Relaxed point defects in CsZn3CdGa3Al2Te3Se9 (P1)

Each is one defect in a periodic cell, named by the atoms that it adds and removes. Nearby atoms may have rearranged, and its site needn't be the most stable one. Unless it was free, the lattice is the bulk crystal's, which may come from another functional.

Te in place of one Cd atom (Al6Cd2Cs3Ga9Se27Te10Zn9, charge +2), loosely relaxed in r2SCAN+rVV10:
66
Lattice="-5.3335 4.8033 7.7774 -6.2726 3.6763 -7.8672 -8.8351 -12.2209 7.871" pbc="T T T"
Al -7.166 0.478 -4.412
Zn -8.944 5.472 -2.732
Se -6.374 1.742 -2.513
Se -9.676 3.317 -1.774
Ga -4.57 0.451 -1.596
Te -10.505 -3.072 -1.379
Te -5.701 -1.627 -0.572
Ga -11.49 3.841 -0.302
Ga -8.793 -4.702 -0.19
Cs -0.121 -0.007 0.024
Cs -8.894 0.182 -0.004
Te -12.395 1.503 0.534
Te -12.534 -3.088 0.626
Te -3.511 1.521 0.589
Se -7.309 3.135 1.237
Se -13.59 -5.645 1.289
Se -7.903 -3.478 1.79
Se -10.652 4.974 1.777
Ga -14.367 2.007 2.268
Ga -5.46 2.035 2.343
Ga -11.653 -6.628 2.416
Se -11.312 -1.641 2.548
Se -2.485 -1.713 2.555
Se -15.116 -0.207 2.837
Al -6.222 -4.887 2.948
Se -6.197 -0.187 2.875
Al -8.958 3.604 2.923
Se -12.414 -8.8 2.954
Al -15.231 -4.964 2.974
Al -9.703 -3.258 3.4
Se -9.812 1.437 3.432
Se -16.023 -7.116 3.497
Se -7.11 -7.02 3.487
Zn -13.418 -1.395 4.094
Zn -4.383 -1.299 4.071
Se -10.714 -5.276 4.21
Se -13.427 3.167 4.159
Se -4.487 3.249 4.189
Zn -16.924 0.158 4.422
Zn -7.949 0.236 4.502
Zn -14.174 -8.335 4.593
Se -14.205 -3.662 4.73
Se -5.26 -3.589 4.73
Se -7.999 4.845 4.746
Zn -8.928 -6.828 5.059
Zn -11.531 1.792 5.091
Se -17.894 -1.94 5.278
Se -9.035 -1.941 5.298
Se -12.366 -0.366 6.028
Se -9.614 -8.901 6.126
Ga -16.12 -3.275 6.189
Ga -7.116 -3.107 6.158
Te -13.159 -6.849 6.493
Te -6.981 1.636 6.462
Te -8.278 -5.26 7.124
Te -17.237 -5.327 7.244
Ga -11.461 -8.398 7.598
Cs -11.629 -3.685 7.909
Cd -15.146 -6.741 8.415
Te -15.065 -2.184 8.382
Cd -8.953 1.775 8.382
Se -9.949 -0.603 9.019
Se -10.551 -7.212 9.644
Se -14.019 -5.408 10.373
Al -12.412 -6.911 11.23
Zn -15.941 -5.153 11.913

Te in place of one Cd atom (Al6Cd2Cs3Ga9Se27Te10Zn9, charge +1, atomic moments summing to 0.6 μB), relaxed in r2SCAN+rVV10:
66
Lattice="-5.3335 4.8033 7.7774 -6.2726 3.6763 -7.8672 -8.8351 -12.2209 7.871" pbc="T T T"
Al -7.155 0.482 -4.427
Zn -8.972 5.483 -2.704
Se -6.379 1.744 -2.517
Se -9.696 3.317 -1.774
Ga -4.575 0.455 -1.596
Te -10.451 -3.037 -1.438
Te -5.709 -1.623 -0.582
Ga -8.769 -4.669 -0.267
Ga -11.517 3.804 -0.292
Cs -0.156 -0.039 0.03
Cs -8.893 0.181 0.003
Te -12.409 1.485 0.547
Te -3.523 1.53 0.59
Te -12.104 -3.351 0.826
Se -13.683 -5.687 1.244
Se -7.304 3.151 1.237
Se -7.923 -3.479 1.778
Se -10.649 4.979 1.76
Ga -14.369 2.004 2.271
Ga -11.724 -6.601 2.383
Ga -5.465 2.045 2.354
Se -2.495 -1.718 2.555
Se -11.266 -1.548 2.577
Se -15.133 -0.198 2.849
Al -15.246 -4.974 2.943
Al -6.246 -4.885 2.944
Se -6.195 -0.179 2.873
Al -8.954 3.618 2.922
Se -12.426 -8.8 2.954
Al -9.723 -3.222 3.405
Se -9.781 1.453 3.442
Se -16.067 -7.107 3.525
Se -7.14 -7.017 3.472
Zn -13.396 -1.383 4.059
Zn -4.406 -1.326 4.079
Se -13.397 3.182 4.138
Se -10.729 -5.268 4.172
Se -4.506 3.269 4.197
Zn -7.941 0.21 4.52
Zn -14.193 -8.326 4.574
Se -14.208 -3.656 4.689
Se -5.293 -3.594 4.733
Se -8.002 4.85 4.749
Zn -8.905 -6.746 5.126
Zn -11.528 1.779 5.083
Se -8.98 -1.951 5.313
Se -17.901 -1.933 5.269
Se -12.312 -0.396 6.004
Se -9.632 -8.887 6.111
Ga -16.104 -3.25 6.167
Ga -7.169 -3.245 6.214
Te -13.172 -6.85 6.481
Te -6.977 1.635 6.471
Te -17.237 -5.291 7.243
Te -8.265 -5.349 7.235
Ga -11.463 -8.391 7.589
Cs -11.599 -3.676 7.859
Cd -15.151 -6.719 8.406
Te -15.082 -2.138 8.355
Cd -8.963 1.769 8.379
Se -9.955 -0.602 9.024
Se -10.582 -7.211 9.643
Se -14.038 -5.397 10.371
Al -12.428 -6.894 11.228
Zn -15.96 -5.134 11.919
Zn -10.672 -3.484 12.295

Te in place of one Zn atom (Al6Cd3Cs3Ga9Se27Te10Zn8, charge +2), relaxed in r2SCAN+rVV10:
66
Lattice="-5.3335 4.8033 7.7774 -6.2726 3.6763 -7.8672 -8.8351 -12.2209 7.871" pbc="T T T"
Se -8.733 2.025 -5.207
Al -7.136 0.483 -4.37
Te -9.134 5.237 -2.986
Se -6.314 1.774 -2.485
Ga -4.539 0.434 -1.568
Se -9.689 2.988 -1.51
Te -10.546 -3.156 -1.34
Te -5.664 -1.608 -0.514
Ga -8.82 -4.69 -0.266
Ga -11.568 3.726 -0.128
Cs -8.939 -0.14 0.274
Cd -12.53 -3.025 0.559
Te -12.445 1.414 0.623
Te -3.502 1.583 0.608
Se -13.522 -5.424 1.199
Se -7.38 3.053 1.219
Se -7.953 -3.541 1.804
Se -10.632 4.979 1.813
Ga -11.662 -6.496 2.328
Ga -5.498 2.033 2.303
Ga -14.38 2.001 2.369
Se -11.42 -1.758 2.557
Se -12.391 -8.763 2.744
Al -15.091 -4.764 2.879
Se -15.121 -0.217 2.869
Al -6.259 -4.906 2.954
Se -6.115 -0.161 3.018
Al -8.975 3.579 2.97
Se -15.77 -7.017 3.413
Al -9.781 -3.228 3.406
Se -7.124 -7.054 3.454
Se -9.799 1.44 3.516
Zn -13.314 -1.315 4.077
Se -4.693 3.55 4.073
Se -10.716 -5.309 4.182
Zn -4.406 -1.506 4.168
Se -13.392 3.228 4.206
Zn -16.878 0.261 4.473
Zn -13.982 -8.453 4.559
Zn -7.958 0.219 4.59
Se -7.982 4.892 4.725
Se -5.321 -3.69 4.809
Se -14.205 -3.606 4.751
Zn -8.86 -6.722 5.11
Zn -11.562 1.794 5.148
Se -17.955 -1.897 5.237
Se -8.99 -1.941 5.308
Se -9.642 -8.889 6.035
Ga -16.144 -3.176 6.102
Se -12.304 -0.372 6.073
Ga -7.223 -3.257 6.247
Te -13.15 -6.838 6.428
Te -6.879 1.635 6.529
Te -17.288 -5.422 7.115
Te -8.359 -5.338 7.24
Ga -11.427 -8.365 7.547
Cs -8.951 -12.106 7.815
Cs -11.569 -3.573 7.82
Te -15.093 -2.226 8.327
Cd -15.108 -6.91 8.356
Cd -8.893 1.822 8.445
Se -9.901 -0.545 9.074
Se -10.55 -7.157 9.595
Se -14.097 -5.358 10.212
Al -12.397 -6.724 11.115
Zn -15.969 -5.094 11.825

Te in place of one Zn atom (Al6Cd3Cs3Ga9Se27Te10Zn8, charge +1, atomic moments summing to 0.6 μB), relaxed in r2SCAN+rVV10:
66
Lattice="-5.3335 4.8033 7.7774 -6.2726 3.6763 -7.8672 -8.8351 -12.2209 7.871" pbc="T T T"
Al -7.156 0.513 -4.37
Te -8.732 4.899 -2.755
Se -6.311 1.846 -2.535
Ga -4.548 0.511 -1.584
Te -10.512 -3.129 -1.375
Se -9.878 2.829 -1.414
Te -5.682 -1.551 -0.549
Ga -8.826 -4.691 -0.28
Ga -11.661 3.731 -0.079
Cs -8.954 -0.143 0.335
Cd -12.478 -2.953 0.529
Te -3.495 1.574 0.606
Te -12.512 1.409 0.664
Se -13.433 -5.347 1.109
Se -7.34 3.058 1.248
Se -7.971 -3.542 1.8
Se -10.656 4.994 1.812
Ga -11.644 -6.481 2.281
Ga -14.433 1.998 2.382
Ga -5.446 2.052 2.384
Se -11.423 -1.725 2.574
Se -12.34 -8.743 2.73
Se -2.505 -1.635 2.678
Al -15.055 -4.758 2.782
Se -15.166 -0.22 2.886
Al -6.297 -4.914 2.967
Se -6.155 -0.158 3.005
Al -8.969 3.596 2.953
Se -15.7 -6.991 3.184
Al -9.795 -3.218 3.407
Se -7.135 -7.069 3.47
Se -9.803 1.463 3.52
Zn -13.349 -1.323 4.08
Se -4.561 3.416 4.146
Se -10.724 -5.301 4.166
Zn -4.472 -1.477 4.179
Se -13.406 3.243 4.193
Zn -14.013 -8.335 4.444
Zn -16.911 0.221 4.515
Zn -7.963 0.236 4.6
Se -14.199 -3.62 4.703
Se -7.996 4.916 4.712
Se -5.364 -3.693 4.809
Zn -8.883 -6.721 5.108
Zn -11.573 1.811 5.142
Se -17.94 -1.955 5.248
Se -9.009 -1.93 5.308
Se -9.649 -8.878 6.033
Ga -16.13 -3.253 6.094
Se -12.306 -0.363 6.058
Ga -7.251 -3.247 6.261
Te -13.17 -6.836 6.421
Te -6.924 1.659 6.552
Te -17.257 -5.442 7.192
Te -8.369 -5.338 7.237
Ga -11.446 -8.363 7.542
Cs -8.903 -12.087 7.725
Cs -11.569 -3.595 7.834
Te -15.062 -2.227 8.296
Cd -15.087 -6.878 8.414
Cd -8.947 1.853 8.453
Se -9.943 -0.533 9.083
Se -10.559 -7.141 9.567
Se -14.023 -5.363 10.253
Al -12.411 -6.839 11.148
Zn -15.935 -5.089 11.805

Te in place of one Ga atom (Al6Cd3Cs3Ga8Se27Te10Zn9, charge +3), relaxed in r2SCAN+rVV10:
66
Lattice="-5.3335 4.8033 7.7774 -6.2726 3.6763 -7.8672 -8.8351 -12.2209 7.871" pbc="T T T"
Al -7.117 0.513 -4.476
Zn -9.037 5.438 -2.729
Se -6.362 1.746 -2.537
Se -9.682 3.289 -1.791
Ga -4.565 0.451 -1.615
Te -10.588 -3.293 -1.383
Te -5.684 -1.627 -0.574
Ga -11.522 3.795 -0.328
Ga -8.752 -4.676 -0.234
Cs -8.988 0.019 -0.034
Cs -0.169 0.08 0.061
Cd -12.515 -3.095 0.584
Te -12.403 1.499 0.551
Te -3.516 1.524 0.581
Se -13.452 -5.491 1.235
Se -7.319 3.046 1.214
Se -10.574 5.003 1.684
Se -7.941 -3.421 1.775
Ga -14.363 2.014 2.286
Ga -5.466 1.954 2.331
Ga -11.668 -6.522 2.505
Se -11.383 -1.702 2.481
Se -2.462 -1.688 2.514
Se -15.122 -0.221 2.822
Al -15.153 -4.985 2.874
Al -6.264 -4.808 2.919
Se -6.204 -0.243 2.882
Al -8.948 3.588 2.905
Se -12.409 -8.73 2.976
Al -9.764 -3.162 3.398
Se -7.259 -6.946 3.475
Se -9.831 1.457 3.458
Se -16.03 -7.052 3.583
Zn -13.275 -1.3 4.005
Zn -4.386 -1.394 4.056
Se -13.394 3.247 4.122
Se -4.541 3.212 4.192
Se -10.73 -5.198 4.275
Zn -7.984 0.208 4.504
Zn -14.191 -8.333 4.61
Se -14.015 -3.68 4.602
Se -7.995 4.857 4.716
Se -5.283 -3.642 4.763
Zn -11.61 1.782 5.07
Zn -8.963 -6.683 5.218
Se -8.984 -1.929 5.312
Se -12.293 -0.397 6.043
Se -9.63 -8.864 6.109
Ga -7.174 -3.227 6.214
Te -16.055 -3.153 6.256
Te -6.96 1.661 6.437
Te -13.171 -6.829 6.511
Te -8.276 -5.306 7.289
Te -17.329 -5.363 7.398
Ga -11.463 -8.4 7.601
Cs -11.486 -3.649 7.793
Cd -8.941 1.749 8.367
Cd -15.115 -6.864 8.459
Te -14.739 -2.181 8.78
Se -9.964 -0.602 9.041
Se -10.531 -7.217 9.633
Se -14.01 -5.438 10.376
Al -12.441 -7.035 11.125
Zn -15.966 -5.134 11.926
Zn -10.671 -3.487 12.228
Se -11.852 -5.603 13.026

Te in place of one Ga atom (Al6Cd3Cs3Ga8Se27Te10Zn9, charge +1), relaxed in r2SCAN+rVV10:
66
Lattice="-5.3335 4.8033 7.7774 -6.2726 3.6763 -7.8672 -8.8351 -12.2209 7.871" pbc="T T T"
Al -7.172 0.463 -4.481
Zn -8.95 5.432 -2.725
Se -6.395 1.748 -2.571
Se -9.701 3.285 -1.781
Ga -4.602 0.414 -1.727
Te -10.537 -3.143 -1.313
Te -5.688 -1.608 -0.581
Ga -11.546 3.777 -0.319
Ga -8.806 -4.667 -0.224
Cs -8.988 0.036 0.03
Cs -15.149 -8.5 0.087
Te -3.563 1.447 0.513
Cd -12.533 -3.071 0.594
Te -12.421 1.464 0.551
Se -7.301 3.075 1.189
Se -13.58 -5.382 1.336
Se -10.653 4.964 1.721
Se -7.913 -3.498 1.818
Ga -11.677 -6.476 2.347
Ga -14.353 1.973 2.335
Ga -5.492 2.032 2.4
Se -11.406 -1.735 2.54
Se -2.511 -1.704 2.54
Se -12.452 -8.706 2.819
Se -15.081 -0.234 2.893
Se -6.184 -0.199 2.879
Al -8.988 3.561 2.861
Al -6.238 -4.898 2.967
Al -15.127 -4.865 3.124
Al -9.771 -3.206 3.391
Se -9.82 1.427 3.431
Se -7.044 -7.071 3.472
Se -16.058 -7.031 3.456
Zn -13.293 -1.402 4.105
Zn -4.426 -1.401 4.098
Se -10.693 -5.283 4.201
Se -13.398 3.221 4.163
Se -4.481 3.239 4.212
Zn -14.262 -8.394 4.393
Zn -16.836 0.185 4.536
Zn -7.964 0.218 4.517
Se -8.005 4.845 4.644
Se -5.319 -3.638 4.794
Se -14.117 -3.66 4.943
Zn -8.82 -6.704 5.043
Zn -11.574 1.761 5.084
Se -8.993 -1.935 5.296
Se -17.939 -1.883 5.479
Se -9.553 -9.011 5.76
Se -12.307 -0.372 6.087
Ga -7.234 -3.268 6.237
Te -13.287 -6.81 6.296
Ga -16.106 -3.233 6.275
Te -6.962 1.671 6.449
Te -17.224 -5.356 7.235
Te -8.362 -5.389 7.232
Te -11.291 -8.263 7.554
Cs -11.577 -3.615 7.86
Cd -15.157 -6.789 8.407
Te -15.033 -2.173 8.436
Cd -8.947 1.741 8.364
Se -9.922 -0.604 9.069
Se -10.382 -6.909 10.143
Se -13.948 -5.471 10.303
Al -12.374 -6.861 11.425
Zn -16.021 -5.205 11.617

Te in place of one Ga atom (Al6Cd3Cs3Ga8Se27Te10Zn9, charge +2, atomic moments summing to 0.7 μB), loosely relaxed in r2SCAN+rVV10:
66
Lattice="-5.3335 4.8033 7.7774 -6.2726 3.6763 -7.8672 -8.8351 -12.2209 7.871" pbc="T T T"
Al -7.134 0.503 -4.469
Zn -9.017 5.434 -2.76
Se -6.367 1.744 -2.538
Se -9.683 3.302 -1.777
Ga -4.576 0.442 -1.615
Te -10.567 -3.282 -1.354
Te -5.704 -1.622 -0.591
Ga -11.533 3.8 -0.32
Ga -8.753 -4.688 -0.213
Cs -8.99 0.027 -0.033
Cs -0.176 0.069 0.079
Cd -12.515 -3.084 0.587
Te -12.41 1.498 0.55
Te -3.522 1.525 0.578
Se -13.456 -5.49 1.216
Se -7.324 3.054 1.22
Se -10.592 4.991 1.702
Se -7.931 -3.438 1.798
Ga -14.368 2.016 2.291
Ga -5.474 1.954 2.336
Ga -11.677 -6.512 2.503
Se -11.383 -1.703 2.492
Se -2.48 -1.693 2.533
Se -15.132 -0.214 2.822
Al -15.149 -4.987 2.859
Al -6.253 -4.823 2.947
Se -6.205 -0.24 2.885
Al -8.961 3.576 2.914
Se -12.409 -8.728 2.961
Al -9.764 -3.162 3.407
Se -9.816 1.431 3.422
Se -16.017 -7.062 3.548
Se -7.204 -6.968 3.484
Zn -13.284 -1.289 4.002
Zn -4.394 -1.377 4.072
Se -13.376 3.225 4.123
Se -4.533 3.219 4.182
Se -10.719 -5.207 4.273
Zn -7.957 0.236 4.514
Zn -14.183 -8.34 4.601
Se -14.005 -3.684 4.574
Se -8.003 4.856 4.715
Se -5.28 -3.632 4.781
Zn -11.555 1.772 5.079
Zn -8.933 -6.698 5.2
Se -8.973 -1.916 5.31
Se -12.307 -0.409 6.046
Se -9.638 -8.874 6.103
Ga -7.183 -3.233 6.222
Te -16.049 -3.134 6.238
Te -13.173 -6.834 6.5
Te -6.963 1.671 6.46
Te -17.319 -5.37 7.34
Te -8.28 -5.322 7.272
Ga -11.466 -8.4 7.595
Cs -11.49 -3.633 7.807
Cd -15.123 -6.862 8.438
Cd -8.954 1.771 8.367
Te -14.775 -2.182 8.789
Se -9.963 -0.589 9.05
Se -10.541 -7.218 9.633
Se -14.034 -5.438 10.352
Al -12.455 -7.012 11.124
Zn -15.971 -5.135 11.918
Zn -10.644 -3.478 12.27
Se -11.867 -5.589 13.028

Te in place of one Al atom (Al5Cd3Cs3Ga9Se27Te10Zn9, charge +3), relaxed in r2SCAN+rVV10:
66
Lattice="-5.3335 4.8033 7.7774 -6.2726 3.6763 -7.8672 -8.8351 -12.2209 7.871" pbc="T T T"
Al -7.137 0.462 -4.467
Zn -8.938 5.449 -2.812
Se -6.371 1.725 -2.53
Se -9.646 3.324 -1.8
Ga -4.563 0.444 -1.619
Te -10.559 -3.042 -1.362
Te -5.667 -1.685 -0.617
Ga -8.852 -4.605 -0.297
Ga -11.467 3.772 -0.312
Cs -8.885 0.157 -0.104
Cs -0.064 -0.014 0.066
Cd -12.573 -3.12 0.495
Te -12.401 1.457 0.562
Te -3.523 1.543 0.559
Se -7.252 3.172 1.181
Se -13.508 -5.433 1.315
Se -7.779 -3.275 1.651
Se -10.628 4.977 1.716
Ga -14.367 2.004 2.303
Ga -5.432 2.077 2.341
Ga -11.798 -6.696 2.444
Se -11.437 -1.658 2.512
Se -2.459 -1.7 2.54
Se -12.429 -8.943 2.833
Se -6.14 -0.158 2.812
Al -6.221 -4.836 2.949
Se -15.168 -0.189 2.851
Al -8.954 3.605 2.868
Al -15.169 -4.917 2.982
Se -9.793 1.437 3.361
Se -15.991 -7.085 3.455
Se -7.211 -6.916 3.53
Te -9.799 -3.319 3.454
Zn -4.37 -1.3 4.061
Se -13.383 3.201 4.134
Zn -13.505 -1.359 4.153
Se -4.482 3.271 4.196
Zn -14.203 -8.459 4.405
Zn -7.872 0.351 4.398
Zn -16.924 0.279 4.499
Se -11.234 -5.79 4.714
Se -5.291 -3.556 4.736
Se -7.992 4.801 4.724
Se -14.219 -3.625 4.8
Zn -11.544 1.745 5.028
Zn -8.893 -6.869 5.288
Se -17.887 -1.898 5.271
Se -8.929 -1.804 5.355
Se -12.349 -0.391 6.042
Se -9.54 -9.05 6.132
Ga -7.134 -3.282 6.248
Te -12.99 -6.924 6.305
Ga -16.107 -3.156 6.259
Te -6.955 1.596 6.468
Te -17.188 -5.315 7.132
Te -8.382 -5.285 7.274
Ga -11.298 -8.461 7.623
Cs -11.673 -3.616 7.995
Cd -8.92 1.757 8.398
Te -15.071 -2.076 8.499
Cd -15.308 -6.587 8.602
Se -9.951 -0.601 9.035
Se -10.528 -7.198 9.641
Se -13.947 -5.369 10.377
Al -12.361 -6.908 11.252
Zn -15.948 -5.185 11.908

Te in place of one Al atom (Al5Cd3Cs3Ga9Se27Te10Zn9, charge +1), loosely relaxed in r2SCAN+rVV10:
66
Lattice="-5.3335 4.8033 7.7774 -6.2726 3.6763 -7.8672 -8.8351 -12.2209 7.871" pbc="T T T"
Al -7.131 0.472 -4.436
Zn -8.938 5.459 -2.75
Se -6.352 1.741 -2.53
Se -9.668 3.298 -1.785
Ga -4.541 0.45 -1.626
Te -10.509 -3.13 -1.355
Te -5.653 -1.633 -0.606
Ga -11.461 3.793 -0.272
Cs -8.891 0.094 -0.066
Cd -12.57 -3.114 0.457
Te -12.343 1.46 0.603
Te -3.502 1.499 0.582
Se -7.298 3.112 1.213
Se -13.548 -5.418 1.253
Se -7.632 -3.499 1.485
Se -10.609 4.981 1.762
Ga -11.737 -6.584 2.341
Ga -14.328 1.98 2.319
Ga -5.453 2.015 2.329
Se -11.515 -1.658 2.481
Se -2.476 -1.714 2.571
Se -15.175 -0.203 2.823
Se -12.429 -8.791 2.905
Al -6.22 -4.903 2.912
Se -6.205 -0.196 2.884
Al -8.932 3.6 2.914
Al -15.196 -4.931 2.953
Se -9.776 1.444 3.435
Se -16.016 -7.085 3.478
Se -7.152 -6.999 3.513
Te -9.724 -3.202 3.487
Zn -13.497 -1.407 4.071
Zn -4.404 -1.345 4.083
Se -13.374 3.2 4.156
Se -4.491 3.231 4.176
Se -10.981 -5.453 4.363
Zn -14.183 -8.338 4.544
Zn -16.906 0.228 4.504
Zn -7.896 0.326 4.54
Se -5.363 -3.579 4.738
Se -7.965 4.855 4.719
Se -14.235 -3.663 4.762
Zn -11.543 1.748 5.078
Zn -8.93 -6.756 5.16
Se -17.912 -1.937 5.266
Se -8.979 -1.68 5.647
Se -12.325 -0.443 5.945
Se -9.626 -8.913 6.111
Ga -16.14 -3.246 6.211
Ga -7.182 -3.204 6.286
Te -13.178 -6.905 6.501
Te -6.904 1.677 6.523
Te -17.244 -5.335 7.219
Te -8.376 -5.285 7.233
Ga -14.11 0.087 7.45
Ga -11.441 -8.418 7.611
Cs -8.897 -12.144 7.928
Cs -11.658 -3.67 7.956
Cd -15.17 -6.736 8.423
Te -15.069 -2.165 8.399
Cd -8.934 1.76 8.403
Se -9.883 -0.626 9.048
Se -10.57 -7.213 9.646
Se -14.017 -5.417 10.362
Al -12.415 -6.918 11.238
Zn -15.948 -5.122 11.888

Te in place of one Al atom (Al5Cd3Cs3Ga9Se27Te10Zn9, charge +2, atomic moments summing to 0.6 μB), relaxed in r2SCAN+rVV10:
66
Lattice="-5.3335 4.8033 7.7774 -6.2726 3.6763 -7.8672 -8.8351 -12.2209 7.871" pbc="T T T"
Al -7.131 0.466 -4.456
Zn -8.934 5.462 -2.77
Se -6.358 1.728 -2.531
Se -9.657 3.309 -1.8
Ga -4.544 0.444 -1.628
Te -10.534 -3.082 -1.345
Te -5.647 -1.672 -0.628
Ga -8.794 -4.639 -0.29
Ga -11.463 3.78 -0.297
Cs -8.875 0.135 -0.088
Cs -0.047 0.025 0.06
Cd -12.574 -3.118 0.486
Te -12.388 1.458 0.57
Te -3.505 1.506 0.57
Se -7.258 3.147 1.184
Se -13.53 -5.424 1.295
Se -7.665 -3.355 1.555
Se -10.618 4.98 1.733
Ga -14.354 1.98 2.315
Ga -5.438 2.04 2.327
Ga -11.757 -6.611 2.42
Se -11.496 -1.666 2.527
Se -2.469 -1.708 2.557
Se -15.19 -0.2 2.844
Se -6.172 -0.184 2.833
Se -12.421 -8.846 2.874
Al -6.217 -4.859 2.911
Al -8.928 3.608 2.875
Al -15.182 -4.927 2.981
Se -9.79 1.448 3.376
Se -15.998 -7.09 3.479
Se -7.191 -6.935 3.528
Te -9.805 -3.314 3.465
Zn -13.52 -1.381 4.125
Zn -4.398 -1.33 4.07
Se -13.378 3.2 4.138
Se -4.482 3.246 4.183
Zn -7.898 0.329 4.437
Zn -14.181 -8.401 4.492
Zn -16.928 0.271 4.512
Se -11.131 -5.57 4.569
Se -5.317 -3.579 4.733
Se -7.972 4.832 4.712
Se -14.239 -3.642 4.799
Zn -11.549 1.738 5.035
Zn -8.942 -6.772 5.223
Se -17.905 -1.912 5.275
Se -8.971 -1.786 5.443
Se -12.336 -0.417 5.996
Se -9.577 -8.961 6.113
Ga -7.155 -3.262 6.252
Ga -16.132 -3.189 6.255
Te -13.115 -6.948 6.447
Te -6.948 1.609 6.482
Te -17.21 -5.323 7.196
Te -8.38 -5.28 7.275
Ga -11.363 -8.451 7.619
Cs -11.674 -3.65 7.992
Cd -8.924 1.755 8.404
Cd -15.167 -6.667 8.452
Te -15.071 -2.098 8.462
Se -9.909 -0.624 9.029
Se -10.548 -7.214 9.649
Se -13.981 -5.397 10.37
Al -12.386 -6.911 11.25
Zn -15.942 -5.147 11.891

Cs in place of one Se atom (Al6Cd3Cs4Ga9Se26Te9Zn9, charge +1), loosely relaxed in r2SCAN+rVV10:
66
Lattice="-5.3335 4.8033 7.7774 -6.2726 3.6763 -7.8672 -8.8351 -12.2209 7.871" pbc="T T T"
Al -7.197 0.524 -4.444
Zn -9.082 5.376 -2.706
Se -6.408 1.797 -2.545
Se -9.791 3.236 -1.781
Ga -4.604 0.515 -1.627
Te -10.54 -3.21 -1.277
Te -5.722 -1.51 -0.521
Ga -11.575 3.835 -0.304
Cs -8.995 0.085 -0.057
Te -12.451 1.512 0.54
Cd -12.604 -3.114 0.575
Te -3.582 1.589 0.555
Se -7.387 3.096 1.201
Se -13.642 -5.238 1.715
Se -7.811 -3.602 1.712
Se -10.698 5.001 1.745
Ga -11.655 -6.605 2.219
Ga -14.364 2.026 2.297
Ga -5.541 2.018 2.33
Se -11.199 -1.725 2.368
Se -2.568 -1.71 2.541
Se -12.486 -8.74 2.884
Se -6.277 -0.199 2.88
Al -9.014 3.628 2.891
Al -6.218 -4.965 2.994
Se -14.928 -0.239 2.96
Al -15.569 -4.919 3.288
Al -9.588 -3.241 3.287
Se -16.198 -7.178 3.486
Se -9.855 1.477 3.455
Se -6.994 -7.11 3.614
Zn -12.698 -0.47 3.813
Se -10.396 -5.44 3.927
Zn -4.497 -1.385 4.065
Se -4.588 3.227 4.174
Se -13.445 3.256 4.158
Zn -14.248 -8.279 4.509
Zn -8.005 0.227 4.537
Zn -16.783 0.084 4.592
Se -8.052 4.876 4.707
Se -5.319 -3.649 4.785
Cs -12.788 -3.483 5.108
Zn -11.525 1.977 5.13
Zn -8.771 -6.843 5.217
Se -17.967 -2.02 5.228
Se -9.007 -1.989 5.26
Ga -16.221 -3.689 5.611
Se -9.687 -8.919 6.11
Se -12.159 -0.243 6.123
Ga -7.221 -3.273 6.229
Te -13.242 -6.812 6.454
Te -7.019 1.693 6.465
Te -17.401 -5.372 7.22
Te -8.381 -5.327 7.271
Ga -14.154 -0.006 7.505
Ga -11.497 -8.344 7.583
Cs -8.936 -12.04 7.959
Te -15.142 -2.371 8.026
Cd -15.291 -6.76 8.345
Cd -9.011 1.759 8.367
Cs -11.518 -3.855 8.465
Se -9.948 -0.643 9.041
Se -10.692 -7.203 9.672
Se -14.188 -5.427 10.316
Al -12.59 -6.897 11.211
Zn -16.053 -5.097 11.886

Cs in place of one Se atom (Al6Cd3Cs4Ga9Se26Te9Zn9, charge +3), loosely relaxed in r2SCAN+rVV10:
66
Lattice="-5.3335 4.8033 7.7774 -6.2726 3.6763 -7.8672 -8.8351 -12.2209 7.871" pbc="T T T"
Se -8.623 1.975 -5.233
Al -7.084 0.354 -4.423
Se -6.321 1.569 -2.443
Zn -10.252 5.576 -2.062
Se -9.672 3.252 -1.764
Ga -4.451 0.285 -1.574
Te -10.415 -3.208 -1.45
Te -5.56 -1.74 -0.507
Ga -8.789 -4.749 -0.196
Ga -11.46 3.56 -0.141
Cs -8.881 -0.134 0.11
Cd -12.358 -3.069 0.421
Te -12.323 1.256 0.606
Te -3.478 1.577 0.555
Se -7.393 2.976 1.133
Se -13.743 -5.177 1.356
Se -7.892 -3.57 1.826
Se -10.575 4.867 1.785
Ga -5.524 1.932 2.216
Ga -14.267 1.818 2.295
Ga -11.83 -6.349 2.395
Al -14.811 -3.169 2.396
Se -11.381 -1.837 2.559
Se -12.584 -8.655 2.769
Al -6.183 -4.964 2.944
Se -6.138 -0.27 2.877
Al -8.92 3.469 2.934
Se -14.969 -0.466 3.008
Se -7.071 -7.107 3.429
Al -9.711 -3.274 3.432
Se -9.733 1.331 3.511
Cs -16.247 -6.775 3.628
Se -4.57 3.32 3.943
Zn -4.373 -1.449 4.089
Se -13.318 3.066 4.144
Se -10.707 -5.305 4.254
Zn -13.086 -1.451 4.309
Zn -16.902 0.142 4.483
Zn -7.855 0.144 4.545
Se -14.339 -3.634 4.706
Se -7.948 4.836 4.669
Zn -13.688 -8.853 4.832
Se -5.24 -3.697 4.763
Zn -8.854 -6.787 5.051
Zn -11.474 1.685 5.147
Se -8.922 -1.986 5.334
Se -9.749 -8.882 5.967
Ga -7.133 -3.306 6.219
Ga -16.253 -3.189 6.152
Se -12.183 -0.428 6.241
Te -13.344 -6.858 6.392
Te -6.777 1.544 6.537
Te -8.316 -5.402 7.216
Te -17.321 -5.332 7.172
Ga -11.519 -8.325 7.465
Cs -8.919 -12.009 7.692
Cs -11.655 -3.65 7.788
Cd -15.307 -6.883 8.37
Te -15.227 -2.178 8.384
Cd -8.814 1.715 8.493
Se -9.806 -0.7 9.077
Se -10.816 -6.973 9.469
Se -14.203 -5.368 10.212
Al -12.557 -6.754 11.159
Zn -16.089 -5.093 11.742
Se -11.782 -5.587 13.11
